Relaxed surfaces of Mg2Ti3O8 (P-1)

Miller indices refer to the conventional cell with roughly a = 11.7 Å, b = 5.0 Å, c = 5.5 Å, alpha = 90.0°, beta = 57.9°, gamma = 90.0°. A slab's termination, or an adsorbate's site, needn't be the most stable one. Unless it was free, the lattice is the bulk crystal's, which may come from another functional.

A (001) slab (12 Mg, 48 O and 18 Ti atoms), relaxed in r2SCAN:
78
Lattice="5.0232 0 0 0.0809 11.7241 0 0 0 28.1968" pbc="T T F"
Mg 1.208 6.478 7.84
O 4.618 0.773 8.333
O 2.129 4.896 8.286
O 4.409 6.329 8.338
O 4.729 9.135 8.333
O 2.082 2.007 8.396
O 2.123 8.032 8.368
O 1.944 10.766 8.384
O 4.52 3.541 8.457
Mg 3.834 10.807 8.773
Ti 1.229 3.533 9.06
Ti 3.766 7.862 9.183
Ti 1.219 0.484 9.263
Ti 3.769 1.966 9.525
Ti 3.753 4.992 9.636
Ti 1.242 9.299 9.634
O 0.347 10.825 10.346
O 2.892 0.523 10.358
O 0.387 2.07 10.441
O 2.765 3.522 10.428
O 0.385 4.786 10.521
O 2.939 9.263 10.514
O 3.046 6.465 10.573
O 0.29 7.94 10.575
Mg 1.228 6.365 11.498
Mg 3.777 10.903 11.636
Mg 1.163 3.345 11.942
Mg 3.755 7.881 12.064
O 2.077 1.894 13.001
O 2.029 5.034 12.971
O 4.688 6.251 12.972
O 1.926 7.744 12.993
O 4.584 9.471 13.04
O 4.461 0.445 13.079
O 4.44 3.36 13.058
O 2.192 10.697 13.077
Ti 1.172 0.534 13.727
Ti 3.703 4.917 13.772
Ti 1.205 9.117 13.979
Ti 3.695 2.058 14.218
Ti 1.197 6.257 14.424
Ti 3.728 10.64 14.469
O 2.708 0.477 15.12
O 0.46 7.814 15.139
O 0.439 10.729 15.118
O 0.316 1.703 15.157
O 2.973 3.43 15.203
O 0.212 4.923 15.225
O 2.87 6.14 15.226
O 2.823 9.28 15.195
Mg 1.145 3.293 16.133
Mg 3.737 7.829 16.255
Mg 1.122 0.271 16.56
Mg 3.672 4.809 16.699
O 4.61 3.234 17.622
O 1.854 4.709 17.624
O 1.961 1.911 17.683
O 4.515 6.388 17.676
O 2.135 7.652 17.769
O 4.512 9.104 17.756
O 2.008 10.651 17.839
O 4.553 0.35 17.851
Ti 3.658 1.875 18.562
Ti 1.147 6.182 18.561
Ti 1.13 9.208 18.672
Ti 3.681 10.69 18.934
Ti 1.134 3.313 19.014
Ti 3.671 7.641 19.137
Mg 1.066 0.367 19.424
O 0.38 7.634 19.74
O 2.956 0.408 19.813
O 2.777 3.143 19.829
O 2.818 9.167 19.8
O 0.171 2.039 19.864
O 0.49 4.845 19.859
O 2.771 6.278 19.911
O 0.282 10.401 19.864
Mg 3.692 4.696 20.357

A (101) slab (8 Mg, 32 O and 12 Ti atoms), relaxed in r2SCAN with the first 21 atoms held:
52
Lattice="5.0232 0 0 0.0096 9.819 0 0 0 26.2835" pbc="T T F"
O 2.112 2.989 10.882
Mg 3.664 0.032 11.339
O 4.509 1.889 11.42
O 0.31 6.382 11.43
Mg 1.155 8.239 11.51
O 2.707 5.282 11.967
Ti 3.649 3.598 12.123
O 1.833 0.339 12.203
Ti 1.129 2.029 12.408
O 0.361 3.985 12.662
O 4.616 8.835 12.886
O 2.751 2.715 13.398
Mg 1.101 5.838 13.376
O 1.962 7.772 13.454
O 0.383 1.427 14.057
Ti 3.633 8.037 14.23
Ti 1.124 9.536 14.155
O 4.365 6.328 14.328
O 2.796 9.802 14.931
Mg 3.646 1.917 15.009
O 1.997 5.04 14.987
O 4.817 9.347 7.462
O 2.136 8.402 7.84
Mg 1.201 6.825 8.273
O 0.516 1.93 8.54
Ti 1.113 0.309 8.634
Ti 3.721 8.697 8.657
O 4.383 6.822 8.765
O 2.913 0.566 9.367
O 2.055 5.496 9.392
Mg 3.898 2.345 9.52
O 0.23 9.251 10.027
O 4.457 4.265 10.17
Ti 3.699 6.266 10.427
Ti 1.169 4.643 10.727
O 2.949 7.911 10.654
O 0.124 8.756 15.489
O 4.446 3.778 15.769
Ti 3.541 5.594 15.881
O 2.997 7.425 16.229
O 2.087 2.382 16.387
Ti 1.036 4.372 16.6
Mg 1.165 7.725 16.843
Mg 3.488 9.378 16.764
O 4.42 1.275 17.012
O 0.258 5.976 16.951
O 2.742 4.719 17.485
Ti 1.217 1.481 17.723
Ti 3.6 2.992 17.715
O 1.689 9.517 17.674
O 0.325 3.33 18.182
O 2.565 2.119 18.885

A (011) slab (16 Mg, 64 O and 24 Ti atoms), relaxed in r2SCAN:
104
Lattice="7.5408 0 0 -2.7153 10.6853 0 0 0 27.2419" pbc="T T F"
O -0.948 7.774 6.812
O 0.773 0.261 6.962
O 2.349 2.716 7.459
O 3.577 5.972 7.494
Ti 5.288 6.608 7.545
Ti -1.15 9.486 7.492
O 0.735 10.173 7.484
O 4.416 8.609 7.686
O 5.124 1.942 7.819
Mg 2.442 9.209 7.845
Ti 3.449 1.337 7.936
Mg 6.96 1.144 8.047
O 6.202 5.152 8.03
Mg 5.554 3.523 9.041
Ti 1.766 3.301 9.087
O 1.378 5.141 9.055
O 0.018 2.655 9.174
O 2.374 7.798 9.162
O 3.439 10.381 9.195
Ti 3.096 5.843 9.28
O -1.337 9.5 9.415
O 5.027 6.848 9.483
O 3.663 4.089 9.638
Ti 4.564 8.685 9.583
O 2.781 1.52 9.65
Mg -0.421 5.863 9.665
O 5.444 1.943 10.763
O 6.418 4.404 10.83
Mg 2.037 0.016 10.933
O 0.122 7.288 10.91
Ti 1.773 8.006 10.89
Ti 5.89 0.185 11.044
O 1.347 9.947 11.011
O 1.569 3.343 11.211
O 0.154 0.805 11.292
Ti -0.15 2.647 11.289
Mg 3.598 2.625 11.272
O 2.736 6.367 11.277
O 3.758 8.858 11.272
Mg 2.101 4.885 12.516
O 5.527 6.632 12.517
O -0.824 9.318 12.547
O 2.939 1.133 12.557
O 4.125 4.125 12.596
Ti 5.846 4.796 12.559
Ti -0.278 7.294 12.911
Mg 3.693 7.436 12.878
O 1.581 8.182 12.928
O 5.497 0.195 12.989
O -0.726 3.039 13.029
Ti 1.179 10.058 13.045
O 0.252 5.541 13.119
O 2.008 3.426 14.123
O 2.987 5.928 14.213
Ti -1.634 9.595 14.197
O 0.679 0.785 14.314
Ti 2.538 1.673 14.331
O 4.304 8.772 14.253
Mg 6.108 1.532 14.364
O 5.676 4.842 14.646
O 4.274 2.335 14.724
Mg 0.159 4.083 14.726
Ti 3.955 4.172 14.683
O -0.679 7.834 14.685
O 0.369 10.334 14.694
O 2.106 8.163 15.95
O 6.043 0.109 15.97
O -0.476 2.6 15.965
O 0.692 5.624 16.031
Mg -1.337 6.342 15.97
Ti 2.41 6.32 15.953
Ti 3.911 8.782 16.198
O -1.802 9.706 16.231
O 2.139 1.679 16.332
Mg 0.223 8.952 16.309
Ti 0.488 0.961 16.352
O 3.383 4.563 16.412
O 4.357 7.024 16.479
Mg 2.681 3.104 17.577
O 6.138 4.879 17.604
O -0.521 7.447 17.592
Ti 5.237 0.282 17.659
O 4.774 2.119 17.759
O 0.882 10.152 17.827
Ti 6.705 3.125 17.962
O 3.647 9.271 18.047
O -0.114 1.169 18.08
O 2.242 6.312 18.068
O 0.882 3.826 18.187
Mg 4.247 5.445 18.201
Ti 0.494 5.666 18.154
O 3.599 3.815 19.212
Mg 2.841 7.823 19.195
Ti -1.189 7.631 19.306
O 4.678 7.026 19.423
Mg 4.644 10.443 19.397
O 5.385 0.358 19.555
Ti 4.513 2.36 19.697
O 6.224 2.995 19.748
Ti 0.695 10.166 19.75
O -0.089 6.251 19.783
O -1.19 9.48 19.758
O 1.487 8.706 20.28
O 3.208 1.193 20.43
